Relaxed crystal structures

PtInGa (P4/nmm), relaxed in r2SCAN:
{"group": "P4/nmm", "origin": 1, "cell": {"a": 4.37, "c": 6.162}, "sites": [["Pt", "2c", 0, 0.5, 0.2183], ["Ga", "2a", 0, 0, 0], ["In", "2b", 0, 0, 0.5]]}

Pt2ZnGa3 (P-4m2), relaxed in r2SCAN:
{"group": "P-4m2", "cell": {"a": 4.172, "c": 5.979}, "sites": [["Pt", "2g", 0, 0.5, 0.2552], ["Zn", "1a", 0, 0, 0], ["Ga", "1b", 0.5, 0.5, 0], ["Ga", "1c", 0.5, 0.5, 0.5], ["Ga", "1d", 0, 0, 0.5]]}

PtCdGa (P4/nmm), relaxed in r2SCAN:
{"group": "P4/nmm", "origin": 1, "cell": {"a": 4.35, "c": 6.166}, "sites": [["Pt", "2c", 0, 0.5, 0.2082], ["Ga", "2a", 0, 0, 0], ["Cd", "2b", 0, 0, 0.5]]}

Pt3Cd4Ga2 (I4/mmm), relaxed in r2SCAN:
{"group": "I4/mmm", "cell": {"a": 4.386, "c": 18.865}, "sites": [["Pt", "2a", 0, 0, 0], ["Pt", "4e", 0, 0, 0.3172], ["Cd", "8g", 0, 0.5, 0.0875], ["Ga", "4d", 0, 0.5, 0.25]]}

PtZnGa (P4/nmm), relaxed in r2SCAN:
{"group": "P4/nmm", "origin": 1, "cell": {"a": 4.189, "c": 5.905}, "sites": [["Pt", "2c", 0, 0.5, 0.2399], ["Ga", "2a", 0, 0, 0], ["Zn", "2b", 0, 0, 0.5]]}

PtHgGa (P4/nmm), relaxed in r2SCAN:
{"group": "P4/nmm", "origin": 1, "cell": {"a": 4.332, "c": 6.32}, "sites": [["Pt", "2c", 0, 0.5, 0.2026], ["Ga", "2a", 0, 0, 0], ["Hg", "2b", 0, 0, 0.5]]}

Pt2CdZnGa2 (P4/nmm), relaxed in r2SCAN:
{"group": "P4/nmm", "origin": 1, "cell": {"a": 4.283, "c": 11.999}, "sites": [["Pt", "2c", 0, 0.5, 0.1234], ["Pt", "2c", 0, 0.5, 0.6529], ["Zn", "2a", 0, 0, 0], ["Cd", "2b", 0, 0, 0.5], ["Ga", "4f", 0, 0, 0.2374]]}

Pt4Zn5Ga3 (P-43m), relaxed in r2SCAN:
{"group": "P-43m", "cell": {"a": 5.909}, "sites": [["Pt", "4e", 0.2475, 0.2475, 0.2475], ["Zn", "1a", 0, 0, 0], ["Zn", "3c", 0, 0.5, 0.5], ["Zn", "1b", 0.5, 0.5, 0.5], ["Ga", "3d", 0.5, 0, 0]]}

PtZnGa (I4/mmm), relaxed in r2SCAN:
{"group": "I4/mmm", "cell": {"a": 4.115, "c": 12.178}, "sites": [["Pt", "4e", 0, 0, 0.1261], ["Zn", "4c", 0, 0.5, 0], ["Ga", "4d", 0, 0.5, 0.25]]}
